Relaxed structures: Pnma Sb2S3(101) on P-3m1 BaMg2As2(0001)

2 cells of Sb2S3(101) on 7 of BaMg2As2(0001), with [010] along [1-100]; the film is strained by +0.8% and −2.4% in the plane and +0.3% along its normal. The learned potential PET-MAD placed the film on the substrate, for up to three pairs of terminations. DFT then relaxed up to 6 Å on each side of the interface, with the rest of the substrate held and the rest of the film rigid, and the same atoms of each slab alone.

The interface (42 As, 21 Ba, 42 Mg, 72 S and 48 Sb atoms), relaxed in r2SCAN+rVV10:
225
Lattice="0 7.7389 0 -15.6381 -3.8694 0 0 0 60.48" pbc="T T F"
Mg -13.409 -2.578 6.545
Mg -11.175 1.292 6.545
Mg -6.707 1.292 6.545
Mg -2.239 1.292 6.545
Mg -8.941 5.161 6.545
Mg -4.473 5.161 6.545
Mg -0.004 5.161 6.545
As -11.173 -1.29 7.122
As -6.705 -1.29 7.122
As -13.407 2.58 7.122
As -8.939 2.58 7.122
As -4.471 2.58 7.122
As -0.003 2.58 7.122
As -2.237 6.449 7.122
Ba -15.636 -3.865 9.319
Ba -13.402 0.005 9.319
Ba -8.934 0.005 9.319
Ba -4.466 0.005 9.319
Ba -11.168 3.874 9.319
Ba -6.7 3.874 9.319
Ba -2.232 3.874 9.319
As -13.404 -2.58 11.425
As -11.17 1.29 11.425
As -6.702 1.29 11.425
As -2.234 1.29 11.425
As -8.936 5.159 11.425
As -4.468 5.159 11.425
As 0 5.159 11.425
Mg -11.17 -1.29 12.223
Mg -6.702 -1.29 12.223
Mg -13.404 2.58 12.223
Mg -8.936 2.58 12.223
Mg -4.468 2.58 12.223
Mg 0 2.58 12.223
Mg -2.234 6.449 12.223
Mg -13.404 -2.58 14.12
Mg -11.17 1.29 14.12
Mg -6.702 1.29 14.12
Mg -2.234 1.29 14.12
Mg -8.936 5.159 14.12
Mg -4.468 5.159 14.12
Mg 0 5.159 14.12
As -11.17 -1.29 14.919
As -6.702 -1.29 14.919
As -13.404 2.58 14.919
As -8.936 2.58 14.919
As -4.468 2.58 14.919
As 0 2.58 14.919
As -2.234 6.449 14.919
Ba -13.404 0 17.036
Ba -8.936 0 17.036
Ba -4.468 0 17.036
Ba 0 0 17.036
Ba -11.17 3.869 17.036
Ba -6.702 3.869 17.036
Ba -2.234 3.869 17.036
As -13.404 -2.58 19.154
As -11.17 1.29 19.154
As -6.702 1.29 19.154
As -2.234 1.29 19.154
As -8.936 5.159 19.154
As -4.468 5.159 19.154
As 0 5.159 19.154
Mg -11.17 -1.29 19.952
Mg -6.702 -1.29 19.952
Mg -13.404 2.58 19.952
Mg -8.936 2.58 19.952
Mg -4.468 2.58 19.952
Mg 0 2.58 19.952
Mg -2.234 6.449 19.952
Mg -13.404 -2.58 21.849
Mg -11.17 1.29 21.849
Mg -6.702 1.29 21.849
Mg -2.234 1.29 21.849
Mg -8.936 5.159 21.849
Mg -4.468 5.159 21.849
Mg 0 5.159 21.849
As -11.17 -1.29 22.648
As -6.702 -1.29 22.648
As -13.404 2.58 22.648
As -8.936 2.58 22.648
As -4.468 2.58 22.648
As 0 2.58 22.648
As -2.234 6.449 22.648
Ba -8.917 -0.037 24.709
Ba -4.452 -0.021 24.78
Ba -0.066 0.034 24.777
Ba -13.449 0.051 24.791
Ba -11.156 3.84 24.781
Ba -6.667 3.867 24.76
Ba -2.254 3.867 24.757
As -6.766 1.233 26.704
As -4.446 5.121 26.842
As -0.073 5.21 26.776
As -2.22 1.321 26.858
As -8.919 5.118 26.91
As -13.399 -2.501 27.078
As -11.243 1.355 27.274
Mg -4.492 2.522 27.545
Mg -8.881 2.556 27.549
Mg -6.659 -1.336 27.631
Mg -10.961 -1.215 27.556
Mg -2.275 6.481 27.633
Mg -13.633 2.527 27.734
Mg -0.208 2.807 27.845
Sb -12.97 -2.389 29.675
S -5.606 1.713 29.729
S -6.28 5.759 30.047
S -2.371 -0.454 30.088
S -14.722 -0.756 30.182
S -14.191 3.21 30.155
S -2.252 3.563 30.237
Sb -12.441 1.473 30.857
Sb -4.796 -0.326 31.053
Sb -4.649 3.454 31.216
S -10.699 3.233 31.708
Sb -1.36 5.638 31.747
S -10.447 -0.445 31.876
Sb -1.144 1.87 31.86
Sb -8.686 1.41 32.391
Sb -8.322 5.342 32.408
S -3.526 1.708 32.875
S -3.51 5.501 32.966
S -13.142 -2.387 33.243
S -13.296 1.399 33.207
S -6.875 -0.493 33.272
S -6.792 3.472 33.298
S -0.769 3.514 33.862
S -0.78 7.412 33.945
Sb -11.676 3.465 34.039
Sb -11.601 -0.587 34.101
S -9.592 5.258 34.574
S -9.422 1.506 34.682
Sb -3.081 3.458 34.846
Sb -3.027 -0.421 34.928
Sb -7.247 -0.371 35.803
Sb -7.247 3.498 35.803
S -5.599 1.558 35.949
S -5.599 5.428 35.949
Sb -15.457 -2.303 36.236
Sb -15.457 1.566 36.236
S -2.325 1.579 36.552
S -2.325 5.449 36.552
S -12.46 -2.301 36.911
S -12.46 1.568 36.911
S -15.414 -0.366 37.905
S -15.414 3.504 37.905
S -9.897 -0.368 38.262
S -9.897 3.502 38.262
Sb -12.402 -0.362 38.583
Sb -12.402 3.507 38.583
S -6.619 -0.346 38.879
S -6.619 3.523 38.879
Sb -4.971 1.582 39.02
Sb -4.971 5.452 39.02
Sb -9.161 1.533 39.97
Sb -9.161 5.402 39.97
S -2.817 -0.366 40.059
S -2.817 3.503 40.059
Sb -0.795 1.566 40.52
Sb -0.795 5.436 40.52
S -11.475 -2.297 40.842
S -11.475 1.573 40.842
S -14.779 -0.369 41.338
S -14.779 3.501 41.338
S -5.411 1.578 41.525
S -5.411 5.448 41.525
S -8.731 -0.364 42.009
S -8.731 3.506 42.009
Sb -3.76 -0.355 42.346
Sb -3.76 3.515 42.346
S -1.737 1.578 42.805
S -1.737 5.447 42.805
Sb -11.042 -0.322 42.887
Sb -11.042 3.547 42.887
Sb -15.22 -0.372 43.841
Sb -15.22 3.498 43.841
S -13.572 -2.311 43.987
S -13.572 1.558 43.987
Sb -7.792 1.566 44.274
Sb -7.792 5.436 44.274
S -10.298 -2.29 44.59
S -10.298 1.579 44.59
S -4.794 1.568 44.949
S -4.794 5.438 44.949
S -7.749 -0.366 45.944
S -7.749 3.504 45.944
S -2.232 -0.368 46.3
S -2.232 3.502 46.3
Sb -4.737 -0.362 46.622
Sb -4.737 3.507 46.622
S -14.592 -0.346 46.917
S -14.592 3.523 46.917
Sb -12.944 -2.287 47.058
Sb -12.944 1.582 47.058
Sb -1.514 1.571 48.023
Sb -1.514 5.441 48.023
S -10.754 -0.351 48.134
S -10.754 3.519 48.134
Sb -8.762 1.573 48.622
Sb -8.762 5.443 48.622
S -3.839 1.568 48.84
S -3.839 5.438 48.84
S -7.094 -0.351 49.481
S -7.094 3.518 49.481
S -13.388 -2.284 49.561
S -13.388 1.585 49.561
S -1.086 3.506 49.978
S -1.086 7.375 49.978
Sb -11.758 -0.352 50.374
Sb -11.758 3.518 50.374
S -9.758 -2.284 50.87
Sb -3.34 -0.371 50.926
S -9.758 1.585 50.87
Sb -3.34 3.498 50.926
Sb -7.522 -0.353 51.932
Sb -7.522 3.517 51.932
S -5.952 1.583 52.319
S -5.952 5.453 52.319
Sb -0.087 1.566 52.377
Sb -0.087 5.436 52.377
S -2.572 1.566 52.615
S -2.572 5.436 52.615
S -15.424 -0.367 53.947
S -15.424 3.502 53.947

The strained slab of Pnma Sb2S3(101) alone (72 S and 48 Sb atoms), relaxed in r2SCAN+rVV10:
120
Lattice="0 7.7389 0 -15.6381 -3.8694 0 0 0 38.4" pbc="T T F"
S -4.848 1.584 6.656
S -4.847 5.453 6.657
S -2.06 -0.352 7.994
S -2.061 3.518 7.994
Sb -4.546 -0.35 8.23
Sb -4.546 3.519 8.231
S -14.303 -0.362 8.298
S -14.304 3.507 8.296
Sb -12.729 -2.297 8.668
Sb -12.729 1.573 8.668
Sb -1.279 1.584 9.672
Sb -1.279 5.453 9.673
S -10.472 -0.363 9.758
S -10.471 3.506 9.756
Sb -8.467 1.572 10.258
Sb -8.467 5.44 10.258
S -3.531 1.583 10.633
S -3.531 5.453 10.633
S -13.148 -2.296 11.124
S -6.83 -0.364 11.081
S -13.147 1.572 11.124
S -6.829 3.505 11.081
S -0.778 3.518 11.743
S -0.779 7.387 11.744
Sb -11.479 -0.355 11.999
Sb -11.478 3.515 11.997
S -9.482 -2.299 12.488
S -9.482 1.57 12.488
Sb -3.088 -0.346 12.599
Sb -3.087 3.524 12.599
Sb -7.276 -0.365 13.577
Sb -7.276 3.505 13.577
S -5.628 1.565 13.723
S -5.628 5.435 13.723
Sb -15.486 -2.296 14.009
Sb -15.486 1.573 14.009
S -2.354 1.586 14.325
S -2.354 5.455 14.325
S -12.489 -2.294 14.685
S -12.489 1.575 14.685
S -15.443 -0.359 15.679
S -15.443 3.511 15.679
S -9.926 -0.361 16.036
S -9.926 3.509 16.036
Sb -12.431 -0.355 16.357
Sb -12.431 3.514 16.357
S -6.648 -0.339 16.653
S -6.648 3.53 16.653
Sb -5 1.589 16.794
Sb -5 5.458 16.794
Sb -9.19 1.54 17.744
Sb -9.19 5.409 17.744
S -2.845 -0.359 17.833
S -2.845 3.51 17.833
Sb -0.824 1.573 18.294
Sb -0.824 5.442 18.294
S -11.504 -2.29 18.615
S -11.504 1.579 18.615
S -14.808 -0.362 19.112
S -14.808 3.508 19.112
S -5.44 1.585 19.298
S -5.44 5.455 19.298
S -8.76 -0.357 19.783
S -8.76 3.513 19.783
Sb -3.789 -0.348 20.12
Sb -3.789 3.522 20.12
S -1.766 1.585 20.579
S -1.766 5.454 20.579
Sb -11.071 -0.315 20.661
Sb -11.071 3.554 20.661
Sb -15.249 -0.365 21.615
Sb -15.249 3.505 21.615
S -13.601 -2.304 21.761
S -13.601 1.565 21.761
Sb -7.821 1.573 22.048
Sb -7.821 5.443 22.048
S -10.327 -2.283 22.364
S -10.327 1.586 22.364
S -4.823 1.575 22.723
S -4.823 5.445 22.723
S -7.778 -0.359 23.717
S -7.778 3.511 23.717
S -2.261 -0.361 24.074
S -2.261 3.509 24.074
Sb -4.766 -0.355 24.395
Sb -4.766 3.514 24.395
S -14.621 -0.339 24.691
S -14.621 3.53 24.691
Sb -12.973 -2.28 24.832
Sb -12.973 1.589 24.832
Sb -1.543 1.578 25.797
Sb -1.543 5.448 25.797
S -10.783 -0.344 25.907
S -10.783 3.526 25.907
Sb -8.791 1.58 26.396
Sb -8.791 5.45 26.396
S -3.868 1.575 26.614
S -3.868 5.445 26.614
S -13.417 -2.277 27.335
S -7.123 -0.344 27.255
S -13.417 1.592 27.335
S -7.123 3.525 27.255
S -1.115 3.513 27.752
S -1.115 7.382 27.752
Sb -11.787 -0.345 28.148
Sb -11.787 3.525 28.148
S -9.787 -2.278 28.644
S -9.787 1.592 28.644
Sb -3.369 -0.364 28.7
Sb -3.369 3.505 28.7
Sb -7.551 -0.346 29.705
Sb -7.551 3.523 29.705
S -5.981 1.59 30.093
S -5.981 5.459 30.093
Sb -0.116 1.573 30.151
Sb -0.116 5.443 30.151
S -2.601 1.573 30.389
S -2.601 5.443 30.389
S -15.453 -0.36 31.721
S -15.453 3.509 31.721
